Relaxed point defects in Hf3GaC2 (P63/mmc)

Each is one defect in a periodic cell, named by the atoms that it adds and removes. Nearby atoms may have rearranged, and its site needn't be the most stable one. Unless it was free, the lattice is the bulk crystal's, which may come from another functional.

Rh in place of one Hf atom (C36Ga18Hf53Rh), relaxed in r2SCAN:
108
Lattice="-9.8738 0 0 4.9369 -8.551 0 0 0 19.1883" pbc="T T T"
Hf -4.934 -8.531 0.034
Hf -1.653 -8.543 0.013
Hf 1.659 -8.543 0.013
Hf -6.564 -5.708 0.034
Hf -3.305 -5.708 0.034
Hf 0.003 -5.695 0.013
Hf -4.934 -2.861 0.013
Hf -1.639 -2.851 0.013
Hf 1.644 -2.851 0.012
C -3.268 -7.611 1.374
C 0.003 -7.598 1.409
C 3.273 -7.611 1.374
C -1.659 -4.758 1.401
C 1.664 -4.758 1.401
C -4.934 -4.725 1.374
C -6.581 -1.9 1.409
C -3.287 -1.9 1.409
C 0.003 -1.88 1.401
Rh -4.934 -6.649 2.539
Hf -1.666 -6.652 2.576
Hf 1.671 -6.652 2.576
Hf -6.566 -3.817 2.576
Hf -3.303 -3.817 2.576
Hf 0.003 -3.799 2.565
Hf -8.234 -0.927 2.576
Hf -4.934 -0.949 2.568
Hf -1.634 -0.927 2.576
Ga -4.935 -8.386 4.754
Ga -6.439 -5.781 4.754
Ga -3.431 -5.781 4.754
Ga 0.002 -5.691 4.791
Ga -1.636 -2.853 4.791
Ga 1.641 -2.853 4.792
Ga -4.934 -2.84 4.801
Ga -6.572 -0.003 4.801
Ga -3.297 -0.003 4.801
Hf -1.649 -6.653 7.012
Hf 1.653 -6.653 7.012
Hf -6.575 -3.802 7.012
Hf -3.295 -3.802 7.012
Hf 0.002 -3.799 7.033
Hf -8.226 -0.942 7.012
Hf -4.935 -0.949 7.024
Hf -1.644 -0.942 7.012
Hf -4.935 -6.65 7.079
C -3.282 -7.604 8.211
C 0.002 -7.595 8.193
C 3.286 -7.604 8.211
C -1.646 -4.751 8.194
C 1.65 -4.751 8.194
C -4.935 -4.741 8.211
C -6.584 -1.901 8.193
C -3.285 -1.901 8.193
C 0.002 -1.896 8.194
Hf -3.285 -5.697 9.59
Hf 0.002 -5.701 9.581
Hf 3.289 -5.697 9.59
Hf -8.225 -2.849 9.581
Hf -4.935 -2.847 9.583
Hf -1.645 -2.849 9.581
Hf -6.579 0 9.583
Hf -3.291 0 9.583
Hf 0.002 -0.004 9.59
C -4.935 -6.65 10.982
C -1.644 -6.65 10.975
C 1.648 -6.65 10.975
C -6.581 -3.8 10.975
C -3.289 -3.8 10.975
C 0.002 -3.799 10.973
C -8.227 -0.949 10.975
C -4.935 -0.949 10.973
C -1.644 -0.949 10.975
Hf 0.002 -7.6 12.146
Hf -1.642 -4.748 12.147
Hf 1.646 -4.748 12.147
Hf -6.58 -1.899 12.146
Hf -3.29 -1.899 12.146
Hf 0.002 -1.901 12.147
Hf -3.287 -7.601 12.151
Hf 3.291 -7.601 12.151
Hf -4.935 -4.747 12.151
Ga -6.582 -5.698 14.396
Ga -3.287 -5.698 14.396
Ga 0.002 -5.708 14.395
Ga -8.218 -2.845 14.396
Ga -4.935 -2.837 14.393
Ga -1.651 -2.845 14.395
Ga -9.871 -0.001 14.396
Ga -6.57 -0.005 14.393
Ga -3.3 -0.005 14.393
Hf -3.291 -7.598 16.632
Hf 0.003 -7.597 16.637
Hf 3.296 -7.598 16.632
Hf -4.934 -4.752 16.632
Hf -1.647 -4.751 16.642
Hf 1.652 -4.751 16.642
Hf -6.582 -1.9 16.637
Hf -3.286 -1.9 16.637
Hf 0.003 -1.895 16.642
C -4.934 -6.649 17.827
C -1.644 -6.648 17.813
C 1.65 -6.648 17.813
C -6.58 -3.801 17.813
C -3.288 -3.801 17.813
C 0.003 -3.799 17.82
C -8.227 -0.948 17.813
C -4.934 -0.949 17.83
C -1.641 -0.948 17.813

Rh in place of one Ga atom (C36Ga17Hf54Rh, net moment 0.8 μB), relaxed in r2SCAN:
108
Lattice="-9.8738 0 0 4.9369 -8.551 0 0 0 19.1883" pbc="T T T"
Hf -4.935 -8.55 0
Hf -6.578 -5.698 0.008
Hf -3.291 -5.698 0.008
Hf -8.223 -2.848 0.008
Hf -4.935 -2.849 0.023
Hf -1.646 -2.847 0.008
Hf -6.58 -0.001 0.008
Hf -3.289 -0.001 0.008
C -3.29 -7.6 1.382
C 0.002 -7.604 1.383
C 3.295 -7.601 1.382
C -4.935 -4.752 1.411
C -1.647 -4.747 1.383
C 1.652 -4.747 1.383
C -6.582 -1.898 1.411
C -3.286 -1.897 1.411
C 0.002 -1.897 1.382
Hf -1.638 -6.647 2.548
Hf 1.643 -6.647 2.548
Hf 0.002 -3.805 2.548
Hf -4.934 -6.672 2.581
Hf -6.591 -3.806 2.587
Hf -3.277 -3.806 2.586
Hf -8.245 -0.937 2.581
Hf -4.934 -0.936 2.586
Hf -1.624 -0.937 2.582
Rh -4.935 -8.55 4.798
Ga -1.719 -8.465 4.798
Ga 1.722 -8.464 4.798
Ga -3.254 -5.808 4.798
Ga 3.261 -5.814 4.798
Ga 0.002 -5.699 4.798
Ga -4.932 -2.848 4.798
Ga -1.532 -2.827 4.798
Ga 1.533 -2.82 4.798
Hf -4.935 -6.672 7.015
Hf -1.639 -6.647 7.048
Hf 1.643 -6.647 7.048
Hf -6.592 -3.806 7.009
Hf -3.278 -3.806 7.01
Hf 0.002 -3.805 7.048
Hf -8.245 -0.937 7.015
Hf -4.935 -0.936 7.01
Hf -1.624 -0.938 7.014
C -3.291 -7.6 8.214
C 0.002 -7.604 8.213
C 3.295 -7.601 8.214
C -4.935 -4.752 8.185
C -1.647 -4.747 8.213
C 1.652 -4.747 8.212
C -6.583 -1.898 8.185
C -3.287 -1.898 8.185
C 0.002 -1.897 8.214
Hf -4.935 -8.55 9.596
Hf -6.578 -5.698 9.588
Hf -3.291 -5.698 9.588
Hf 0.002 -5.699 9.601
Hf -8.224 -2.848 9.588
Hf -4.935 -2.849 9.573
Hf -1.646 -2.848 9.588
Hf -6.58 -0.001 9.588
Hf -3.289 -0.002 9.588
C -1.645 -6.651 10.979
C 1.65 -6.651 10.978
C -4.935 -6.65 10.978
C -6.579 -3.798 10.972
C -3.291 -3.798 10.973
C 0.002 -3.797 10.978
C -4.935 -0.951 10.973
C -8.226 -0.949 10.978
C -1.643 -0.949 10.978
Hf 0.002 -7.601 12.149
Hf -4.935 -4.747 12.146
Hf -1.644 -4.749 12.149
Hf 1.649 -4.749 12.149
Hf -6.578 -1.9 12.146
Hf -3.291 -1.9 12.146
Hf -3.289 -7.6 12.153
Hf 3.293 -7.6 12.153
Hf 0.002 -1.899 12.153
Ga -4.934 -8.55 14.392
Ga -6.577 -5.692 14.392
Ga -3.293 -5.692 14.392
Ga 0.003 -5.699 14.392
Ga -8.218 -2.85 14.392
Ga -4.935 -2.849 14.392
Ga -1.651 -2.849 14.392
Ga -6.576 -0.005 14.392
Ga -3.293 -0.005 14.392
Hf -3.289 -7.599 16.631
Hf 0.003 -7.601 16.635
Hf 3.294 -7.599 16.631
Hf -4.934 -4.747 16.638
Hf -1.644 -4.749 16.635
Hf 1.649 -4.749 16.635
Hf -6.578 -1.9 16.638
Hf -3.291 -1.9 16.638
Hf 0.002 -1.899 16.631
C -1.645 -6.65 17.806
C 1.65 -6.65 17.806
C -4.934 -6.65 17.806
C -6.579 -3.798 17.812
C -3.29 -3.798 17.812
C 0.002 -3.797 17.806
C -4.934 -0.95 17.812
C -8.226 -0.949 17.806
C -1.643 -0.949 17.806
Hf 0.003 -5.699 19.183

Rh in place of one C atom (C35Ga18Hf54Rh), relaxed in r2SCAN:
108
Lattice="-9.8738 0 0 4.9369 -8.551 0 0 0 19.1883" pbc="T T T"
Hf -1.648 -8.55 0.007
Hf 1.648 -8.55 0.007
Hf -4.937 -2.853 0.007
C -3.291 -7.601 1.375
C 0 -7.6 1.385
C 3.291 -7.601 1.375
C -4.937 -4.751 1.375
C -1.646 -4.751 1.371
C 1.646 -4.751 1.371
C -6.583 -1.901 1.385
C -3.29 -1.901 1.385
C 0 -1.9 1.371
Hf -4.937 -6.651 2.541
Hf -1.647 -6.646 2.549
Hf 1.647 -6.646 2.549
Hf -6.586 -3.804 2.549
Hf -3.288 -3.804 2.549
Hf 0 -3.8 2.542
Hf -8.233 -0.951 2.549
Hf -1.641 -0.951 2.549
Hf -4.937 -0.95 2.565
Ga -4.937 -8.526 4.788
Ga -1.675 -8.534 4.781
Ga 1.675 -8.534 4.781
Ga -6.561 -5.713 4.788
Ga -3.313 -5.713 4.788
Ga 0 -5.682 4.786
Ga -4.937 -2.884 4.781
Ga -1.63 -2.86 4.786
Ga 1.63 -2.86 4.786
Hf -1.649 -6.648 7.018
Hf 1.649 -6.648 7.018
Hf -6.583 -3.805 7.018
Hf -3.291 -3.805 7.018
Hf 0 -3.8 7.03
Hf -4.937 -0.95 6.983
Hf -8.232 -0.949 7.018
Hf -1.642 -0.949 7.018
Hf -4.937 -6.651 7.062
C -3.296 -7.598 8.219
C 0 -7.6 8.17
C 3.296 -7.598 8.219
C -4.937 -4.756 8.219
C -1.662 -4.76 8.208
C 1.662 -4.76 8.208
C -6.584 -1.901 8.17
C -3.29 -1.901 8.17
C 0 -1.881 8.208
Hf -4.937 -2.828 9.538
Hf -6.563 -0.011 9.538
Hf -3.31 -0.011 9.538
Hf -3.264 -5.685 9.612
Hf 0 -5.69 9.572
Hf 3.264 -5.685 9.612
Hf -1.636 -2.856 9.572
Hf 1.636 -2.856 9.572
Hf 0 -0.032 9.612
C -1.616 -6.645 10.941
C 1.616 -6.645 10.941
C -6.602 -3.777 10.941
C -3.271 -3.777 10.941
C -8.218 -0.979 10.941
C -4.937 -0.95 10.921
C -1.656 -0.979 10.941
C 0 -3.8 10.977
Rh -4.937 -6.651 11.995
Hf 0 -7.601 12.105
Hf -1.645 -4.75 12.149
Hf 1.645 -4.75 12.149
Hf -6.582 -1.9 12.105
Hf -3.291 -1.9 12.105
Hf 0 -1.9 12.149
Hf -2.929 -7.81 12.248
Hf 2.929 -7.81 12.248
Hf -4.937 -4.333 12.248
Ga -4.937 -8.455 14.349
Ga -6.499 -5.749 14.349
Ga -3.374 -5.749 14.349
Ga 0 -5.746 14.364
Ga -8.189 -2.827 14.364
Ga -1.685 -2.827 14.364
Ga -4.937 -2.652 14.459
Ga -6.41 -0.099 14.459
Ga -3.463 -0.099 14.459
Hf -3.284 -7.605 16.615
Hf 3.284 -7.605 16.615
Hf -1.65 -4.753 16.599
Hf 1.65 -4.753 16.599
Hf -4.937 -4.742 16.615
Hf 0 -1.895 16.599
Hf 0 -7.607 16.659
Hf -6.577 -1.897 16.659
Hf -3.297 -1.897 16.659
C -4.937 -6.651 17.783
C -1.651 -6.645 17.793
C 1.651 -6.645 17.793
C -6.585 -3.808 17.793
C -3.289 -3.808 17.793
C 0 -3.8 17.769
C -4.937 -0.95 17.842
C -8.236 -0.948 17.793
C -1.638 -0.948 17.793
Hf -3.291 -5.7 19.174
Hf 0 -5.697 19.176
Hf 3.291 -5.7 19.174
Hf -1.643 -2.852 19.176
Hf 1.643 -2.852 19.176
Hf 0 0 19.174
